Relaxed structures from a DFT study of the aqueous cleavage of the Ge-H bond of Ge(GeH3)2(OH)-H (a cluster model of germanium) by water; 3 further explicit waters

They can include metastable forms and fragments. Learned potentials proposed many of the starting structures.

The reactants' complex (3 Ge, 16 H and 5 O atoms, singlet), relaxed in B3LYP-D4 in a continuum of water:
24
pbc="F F F"
O -1.381 1.181 0.352
Ge -1.459 -0.554 0.964
Ge 0.681 -1.161 1.98
Ge -2.089 -2.002 -0.901
H -2.566 -0.482 2.041
O 2.717 1.358 -0.085
O 0.698 2.663 1.204
O 1.404 -0.275 -1.845
O -0.848 1.176 -2.337
H 1.894 0.289 -1.192
H 1.71 -1.553 0.902
H 1.258 -0.005 2.821
H 0.465 -2.379 2.904
H -0.858 -2.313 -1.773
H -2.65 -3.332 -0.357
H -3.163 -1.329 -1.779
H 2.012 1.835 0.424
H 3.168 0.807 0.573
H 0.774 2.549 2.163
H -0.096 2.12 0.942
H 1.08 -1.027 -1.324
H -1.483 0.611 -2.802
H -1.238 1.201 -0.629
H -0.03 0.622 -2.244

The products' complex (3 Ge, 16 H and 5 O atoms, singlet), relaxed in B3LYP-D4 in a continuum of water:
24
pbc="F F F"
O 0.979 0.419 -1.036
Ge 0.456 0.195 0.718
Ge 1.856 -1.654 1.486
Ge 0.375 2.367 1.833
H -0.203 2.974 -2.45
O -2.971 1.662 -0.178
O 0.497 -1.85 -2.474
O -1.285 -0.346 0.624
O -1.314 -2.785 -0.642
H 0.571 1.202 -1.44
H 3.268 -1.132 1.809
H 1.231 -2.261 2.755
H 1.941 -2.725 0.384
H 1.796 2.953 1.898
H -0.542 3.316 1.04
H -0.175 2.183 3.259
H -0.796 2.71 -2.051
H -2.472 2.452 0.079
H 0.721 -1.009 -2.001
H 1.328 -2.349 -2.506
H -2.384 0.913 0.089
H -1.359 -1.241 0.205
H -0.633 -2.547 -1.322
H -0.884 -3.448 -0.08

An intermediate (3 Ge, 16 H and 5 O atoms, singlet), relaxed in B3LYP-D4 in a continuum of water:
24
pbc="F F F"
O 0.993 -1.602 1.232
Ge 0.4 -0.749 -0.566
Ge 1.888 -2.124 -1.919
Ge 1.257 1.432 0.134
H -0.987 -1.299 -0.187
O -2.486 1.158 -0.894
O -2.087 1.211 1.556
O -0.594 0.046 -2.202
O -0.95 -0.72 2.649
H 1.886 -1.335 1.499
H 3.191 -2.462 -1.158
H 2.282 -1.401 -3.227
H 1.225 -3.464 -2.317
H 0.796 1.828 1.555
H 0.844 2.57 -0.829
H 2.804 1.391 0.166
H -2.616 2.07 -1.197
H -1.53 1.988 1.734
H -2.218 1.156 0.488
H -1.58 0.369 1.98
H -0.039 0.668 -2.694
H -1.721 0.765 -1.472
H -0.643 -0.431 3.522
H -0.117 -1.067 2.147
